Relaxed structures from a DFT study of a Si vacancy near the interface of pseudomorphic Si0.5Ge0.5 on Si(001)

They can include metastable forms and reference structures, such as a clean host or a free molecule. Learned potentials proposed many of the starting structures, and made any amorphous part.

A periodic cell (Ge120Si359, charge -2), relaxed in HSE06:
479
Lattice="12.174 12.174 0 -12.174 12.174 0 0 0 33.1968" pbc="T T T"
Si -0.584 1.819 0.678
Ge -1.831 5.473 0.67
Ge 1.832 6.669 0.719
Si -6.71 7.97 0.689
Si 5.461 7.969 0.689
Ge -3.059 9.165 0.705
Ge 9.114 9.165 0.704
Ge 0.626 10.311 0.703
Si -7.907 11.574 0.728
Si 4.266 11.574 0.728
Ge -4.268 12.772 0.693
Ge 7.907 12.772 0.693
Si -0.584 13.993 0.677
Si -9.131 15.196 0.735
Si 3.043 15.195 0.733
Si -5.505 16.441 0.673
Si 6.673 16.442 0.672
Ge -1.832 17.646 0.669
Ge 1.833 18.844 0.718
Ge 0.626 22.486 0.703
Ge 0.025 0.023 2.117
Ge -1.178 3.629 2.104
Si 2.412 4.815 2.116
Ge -6.099 6.113 2.054
Ge 6.07 6.112 2.054
Ge -2.388 7.32 2.135
Si 1.228 8.497 2.128
Si -7.281 9.767 2.099
Si 4.892 9.766 2.099
Si -3.696 10.964 2.13
Si 8.477 10.965 2.131
Ge 0.025 12.196 2.115
Si -8.523 13.382 2.115
Si 3.652 13.382 2.115
Ge -4.928 14.629 2.113
Ge 7.248 14.63 2.113
Ge -1.178 15.803 2.102
Si 2.413 16.989 2.114
Ge -2.39 19.493 2.133
Si 1.228 20.672 2.127
Si 0.626 4.26 3.527
Ge 4.227 5.476 3.506
Ge -4.277 6.734 3.534
Si -0.536 7.881 3.526
Ge -9.118 9.155 3.512
Ge 3.056 9.152 3.514
Si -5.494 10.368 3.515
Si 6.679 10.367 3.515
Ge -1.857 11.558 3.515
Ge 10.316 11.56 3.516
Si -10.31 12.794 3.521
Si 1.864 12.79 3.52
Si -6.734 13.965 3.523
Si 5.442 13.966 3.522
Ge -3.049 15.217 3.527
Ge 9.126 15.22 3.529
Si 0.627 16.433 3.523
Ge 4.23 17.651 3.502
Ge -4.28 18.907 3.53
Si -0.538 20.056 3.522
Si 0.026 6.067 4.896
Si 3.646 7.307 4.908
Si -4.889 8.571 4.902
Si 7.282 8.567 4.9
Ge -1.178 9.703 4.916
Si -9.708 11.01 4.911
Si 2.467 11.008 4.912
Si -6.096 12.174 4.906
Si 6.078 12.174 4.905
Ge 1.223 14.604 4.949
Ge 4.861 15.795 4.948
Si 0.024 18.241 4.888
Si 3.649 19.483 4.902
Ge -1.182 21.876 4.913
Ge 1.223 2.432 4.954
Ge -3.678 4.878 4.974
Ge -2.451 13.387 5.001
Ge 9.722 13.39 5.003
Ge -7.315 15.791 4.952
Ge -3.682 17.05 4.969
Ge 1.844 6.664 6.325
Ge -6.701 7.911 6.296
Ge 5.472 7.907 6.298
Ge -3.052 9.093 6.333
Ge 0.647 10.422 6.348
Si -7.91 11.603 6.285
Si 4.266 11.6 6.284
Si -4.329 12.792 6.337
Si 7.843 12.795 6.336
Ge -1.78 17.653 6.348
Ge 1.845 18.838 6.311
Ge -3.056 21.268 6.329
Ge 0.643 22.601 6.343
Si -0.599 1.822 6.389
Si 3.035 3.062 6.382
Ge -1.777 5.481 6.358
Si -0.597 13.99 6.385
Si 3.036 15.232 6.372
Si -5.49 16.391 6.362
Si 6.685 16.396 6.362
Si -1.182 3.632 7.742
Ge -7.326 9.786 7.712
Ge 4.854 9.782 7.71
Ge -3.621 10.993 7.736
Ge 8.544 10.991 7.731
Si -4.911 14.588 7.728
Si 7.26 14.593 7.725
Si -1.183 15.803 7.728
Si 2.462 17.029 7.748
Ge 1.204 20.7 7.739
Si 0.001 0.045 7.798
Si 2.466 4.857 7.767
Si -2.453 7.282 7.77
Ge 1.207 8.526 7.757
Si 0.015 12.218 7.799
Ge -8.52 13.392 7.758
Ge 3.661 13.394 7.752
Ge -6.094 18.223 7.759
Ge 6.083 18.233 7.757
Si -2.454 19.453 7.759
Si -4.25 6.693 9.134
Ge -3.04 15.186 9.09
Ge 9.127 15.191 9.091
Si 4.243 17.626 9.149
Si -4.251 18.864 9.123
Ge 0.63 4.247 9.179
Si 4.247 5.456 9.172
Ge -0.647 7.901 9.202
Ge -9.146 9.161 9.193
Ge 3.04 9.159 9.2
Ge -5.474 10.374 9.163
Ge 6.697 10.377 9.166
Si -1.786 11.55 9.155
Si 10.374 11.555 9.153
Si -10.361 12.801 9.176
Si 1.828 12.797 9.175
Si -6.69 14.044 9.159
Si 5.487 14.044 9.156
Ge 0.629 16.414 9.159
Ge -0.647 20.081 9.183
Ge -3.67 4.869 10.534
Si -7.344 15.818 10.547
Si 4.832 15.831 10.531
Ge -3.657 17.044 10.524
Si 1.256 2.418 10.592
Si 0.039 6.081 10.597
Ge 3.681 7.281 10.615
Ge -4.856 8.5 10.575
Ge 7.317 8.489 10.561
Si -1.248 9.758 10.572
Si -9.787 11.006 10.554
Si 2.429 11.013 10.559
Ge -6.064 12.243 10.592
Ge 6.106 12.245 10.595
Ge -2.419 13.357 10.572
Ge 9.711 13.353 10.572
Si 1.278 14.6 10.577
Si 0.036 18.253 10.563
Ge 3.66 19.442 10.588
Si -1.268 21.926 10.555
Ge 0.606 10.371 11.948
Ge -0.59 1.804 11.982
Si 3.047 3.056 11.971
Ge -1.81 5.481 11.969
Si 1.834 6.653 11.995
Si -6.679 7.88 11.978
Si 5.51 7.932 12.006
Si -3.041 9.186 11.97
Si 9.117 9.188 11.954
Ge -7.965 11.609 11.964
Ge 4.226 11.622 11.997
Si -4.229 12.796 12.024
Si 7.922 12.788 12.049
Ge -0.542 13.976 11.991
Si 3.063 15.231 11.956
Ge -5.51 16.403 11.964
Ge 6.66 16.367 11.972
Ge -1.798 17.667 11.954
Si 1.818 18.815 11.974
Ge 0.561 22.549 11.954
Ge -7.285 9.728 13.346
Ge 1.206 20.662 13.345
Ge -1.264 3.626 13.443
Si 2.422 4.847 13.383
Ge 6.057 6.088 13.418
Ge -2.466 7.347 13.383
Ge 1.274 8.518 13.375
Ge 5.034 9.804 13.413
Si 8.483 10.93 13.369
Si -3.592 10.984 13.371
Si 0.036 12.155 13.417
Si 12.11 12.154 13.415
Si -8.543 13.438 13.366
Si 3.737 13.503 13.373
Si -4.841 14.601 13.385
Si 7.211 14.556 13.424
Ge -1.204 15.829 13.419
Si 2.444 17.029 13.361
Ge 6.059 18.242 13.414
Ge -2.495 19.516 13.362
Ge -10.377 12.791 14.747
Ge 1.917 12.81 14.738
Si 0.607 4.263 14.766
Si 4.207 5.463 14.803
Si -4.26 6.653 14.797
Ge -0.598 7.962 14.809
Ge 3.161 9.129 14.8
Ge -5.428 10.379 14.773
Si 10.274 11.542 14.751
Si -1.781 11.559 14.764
Ge -6.7 14.009 14.781
Si -3.069 15.234 14.785
Si 9.01 15.191 14.779
Si 0.654 16.447 14.768
Si 4.219 17.614 14.805
Si -4.272 18.846 14.804
Ge -0.649 20.127 14.81
Ge 3.058 21.253 14.797
Ge 6.717 10.716 15.009
Ge 5.529 13.722 14.971
Ge 7.301 8.562 16.114
Si 4.879 15.78 16.1
Ge 1.104 2.432 16.203
Si -3.683 4.837 16.171
Ge 0.011 6.069 16.2
Si 3.678 7.274 16.205
Ge -4.815 8.501 16.195
Si -1.112 9.822 16.199
Ge -9.749 10.953 16.202
Ge 2.775 11.072 16.226
Si -6.091 12.178 16.197
Ge 9.396 13.275 16.178
Ge -2.434 13.389 16.162
Ge 1.254 14.638 16.197
Si -7.35 15.841 16.18
Si -3.67 17.034 16.162
Ge 0.011 18.244 16.192
Si 3.667 19.424 16.19
Si -1.27 21.964 16.193
Si -0.812 1.767 17.544
Si -1.868 5.446 17.547
Si 0.774 10.42 17.542
Si 7.337 12.535 17.507
Si -5.504 16.443 17.533
Si 6.651 16.408 17.52
Si 3.01 3.037 17.56
Si 1.861 6.705 17.575
Si -6.697 7.89 17.561
Si 5.497 7.921 17.555
Si 9.114 9.119 17.567
Si -2.947 9.161 17.561
Si -7.893 11.567 17.572
Si 4.798 11.776 17.583
Si -4.279 12.776 17.562
Si -0.597 14.008 17.571
Si 3.121 15.244 17.564
Si -1.86 17.624 17.558
Si 1.855 18.875 17.582
Si 0.554 22.526 17.564
Si -1.275 3.623 18.913
Si 2.43 4.865 18.927
Si 6.083 6.092 18.912
Si -2.414 7.3 18.904
Si 1.25 8.55 18.905
Si -7.302 9.726 18.914
Si 4.928 9.785 18.9
Si 8.433 10.94 18.904
Si -3.639 10.957 18.917
Si 0.037 12.184 18.915
Si 12.116 12.178 18.912
Si -8.533 13.393 18.918
Si 3.723 13.411 18.925
Si 7.22 14.531 18.858
Si -4.883 14.617 18.902
Si -1.226 15.82 18.926
Si 2.454 17.042 18.928
Si 6.091 18.236 18.908
Si -2.433 19.469 18.91
Si 1.204 20.703 18.915
Si 3.079 9.165 20.25
Si 9.06 15.172 20.233
Si 0.58 4.244 20.254
Si 4.264 5.474 20.279
Si -4.257 6.695 20.258
Si -0.586 7.915 20.257
Si -9.14 9.14 20.272
Si -5.471 10.335 20.271
Si 6.704 10.293 20.339
Si -1.805 11.567 20.266
Si 10.283 11.563 20.251
Si -10.38 12.786 20.256
Si 1.867 12.791 20.259
Si -6.703 14.005 20.273
Si 5.47 14.046 20.339
Si -3.055 15.211 20.276
Si 0.613 16.436 20.273
Si 4.269 17.659 20.292
Si -4.26 18.861 20.276
Si -0.613 20.072 20.277
Si 1.202 2.434 21.626
Si -3.67 4.849 21.605
Si 0.001 6.081 21.617
Si 3.661 7.32 21.616
Si -4.866 8.512 21.632
Si -1.212 9.734 21.623
Si -9.757 10.966 21.624
Si 2.446 10.964 21.63
Si -6.088 12.17 21.623
Si 6.085 12.17 21.641
Si -2.431 13.386 21.63
Si 9.71 13.385 21.626
Si 1.232 14.608 21.626
Si -7.306 15.826 21.642
Si -3.654 17.038 21.637
Si 0.003 18.255 21.641
Si 3.649 19.489 21.636
Si -1.247 21.912 21.614
Si 7.311 8.483 21.68
Si 4.866 15.856 21.685
Si -0.628 1.823 22.98
Si 3.033 3.042 22.987
Si -1.836 5.467 22.967
Si 1.83 6.697 22.974
Si -6.696 7.917 22.994
Si 5.471 7.895 23.012
Si -3.039 9.125 22.987
Si 0.614 10.349 22.983
Si -7.922 11.569 22.981
Si 4.263 11.567 23.002
Si -4.26 12.774 22.987
Si 7.903 12.776 23.005
Si -0.601 13.999 22.985
Si 3.034 15.227 23.013
Si -5.479 16.43 23
Si 6.702 16.452 23.015
Si -1.825 17.646 22.997
Si 1.826 18.872 22.999
Si -3.037 21.29 23.014
Si 0.586 22.524 22.977
Si -1.223 3.652 24.343
Si 2.433 4.873 24.344
Si -2.437 7.293 24.341
Si 1.216 8.519 24.342
Si -7.309 9.745 24.346
Si -3.653 10.95 24.349
Si -0.001 12.172 24.348
Si 12.161 12.174 24.345
Si -8.527 13.392 24.346
Si 1.206 20.702 24.346
Si -6.085 6.099 24.367
Si 4.867 9.735 24.356
Si 8.519 10.95 24.361
Si 3.649 13.393 24.359
Si -4.867 14.6 24.352
Si 7.304 14.61 24.359
Si -1.214 15.821 24.354
Si 2.428 17.05 24.368
Si -6.093 18.248 24.369
Si -2.428 19.468 24.368
Si -3.042 3.043 25.715
Si 0.604 4.265 25.703
Si 4.253 5.467 25.719
Si -4.256 6.7 25.719
Si -0.611 7.909 25.704
Si 3.038 9.126 25.709
Si -5.482 10.347 25.708
Si 6.692 10.341 25.717
Si -1.828 11.563 25.71
Si 10.344 11.564 25.718
Si -10.356 12.784 25.703
Si 1.822 12.785 25.713
Si -6.699 13.996 25.707
Si 5.477 14.002 25.716
Si -3.041 15.211 25.713
Si 0.603 16.44 25.723
Si 4.26 17.653 25.719
Si -4.261 18.862 25.72
Si -0.607 20.086 25.724
Si 3.037 21.308 25.703
Si 1.215 2.44 27.064
Si -3.652 4.867 27.076
Si -0.003 6.088 27.071
Si 3.645 7.3 27.069
Si -4.871 8.524 27.074
Si 7.302 8.516 27.077
Si -1.221 9.736 27.069
Si -9.743 10.961 27.064
Si 2.432 10.956 27.067
Si -6.09 12.172 27.068
Si 6.084 12.172 27.072
Si -2.434 13.387 27.077
Si 9.739 13.392 27.078
Si 1.217 14.612 27.075
Si -7.306 15.817 27.075
Si 4.871 15.826 27.077
Si -3.652 17.034 27.078
Si -0.002 18.263 27.087
Si 3.645 19.482 27.068
Si -1.221 21.914 27.08
Si -0.604 1.828 28.433
Si 3.041 3.042 28.432
Si -1.827 5.477 28.436
Si 1.822 6.698 28.434
Si -6.701 7.908 28.426
Si 5.471 7.903 28.428
Si -3.048 9.134 28.436
Si 9.124 9.131 28.439
Si 0.608 10.35 28.427
Si -7.918 11.565 28.426
Si 4.257 11.564 28.429
Si -4.267 12.781 28.432
Si 7.907 12.782 28.433
Si -0.606 14 28.436
Si 3.044 15.22 28.436
Si -5.48 16.426 28.437
Si 6.696 16.43 28.439
Si -1.83 17.65 28.441
Si 1.827 18.875 28.44
Si 0.611 22.527 28.43
Si -1.213 3.651 29.796
Si 2.438 4.872 29.793
Si 6.078 6.079 29.792
Si -2.445 7.303 29.793
Si 1.216 8.53 29.791
Si -7.308 9.735 29.78
Si 4.866 9.733 29.78
Si -3.656 10.962 29.797
Si 8.517 10.961 29.798
Si -12.162 12.179 29.794
Si 0.011 12.175 29.793
Si -8.526 13.389 29.791
Si 3.65 13.39 29.792
Si -4.876 14.599 29.801
Si 7.299 14.601 29.802
Si -1.215 15.823 29.799
Si 2.441 17.048 29.797
Si 6.079 18.257 29.792
Si -2.447 19.476 29.797
Si 1.218 20.707 29.794
Si -0.615 7.919 31.141
Si -5.492 10.349 31.146
Si 6.681 10.348 31.147
Si -1.819 11.574 31.145
Si 10.355 11.574 31.144
Si -0.614 20.093 31.142
Si 0.62 4.253 31.153
Si 4.258 5.478 31.166
Si -4.276 6.696 31.153
Si -9.124 9.134 31.153
Si 3.047 9.133 31.151
Si -10.337 12.779 31.168
Si 1.837 12.778 31.166
Si -6.711 14 31.162
Si 5.464 14.001 31.163
Si -3.044 15.209 31.154
Si 9.132 15.21 31.153
Si 0.62 16.428 31.154
Si 4.261 17.653 31.169
Si -4.279 18.869 31.156
Si 1.237 2.434 32.53
Si -3.689 4.854 32.499
Si 0.006 6.091 32.482
Si 3.667 7.319 32.517
Si -4.897 8.524 32.508
Si 7.275 8.524 32.509
Si -1.219 9.747 32.493
Si -9.7 10.958 32.527
Si 2.474 10.957 32.525
Si -6.12 12.164 32.51
Si 6.054 12.164 32.511
Si -2.407 13.395 32.516
Si 9.768 13.395 32.516
Si 1.237 14.608 32.529
Si -7.331 15.82 32.535
Si 4.846 15.82 32.536
Si -3.691 17.027 32.501
Si 0.006 18.265 32.482
Si 3.669 19.494 32.519
Si -1.22 21.922 32.494
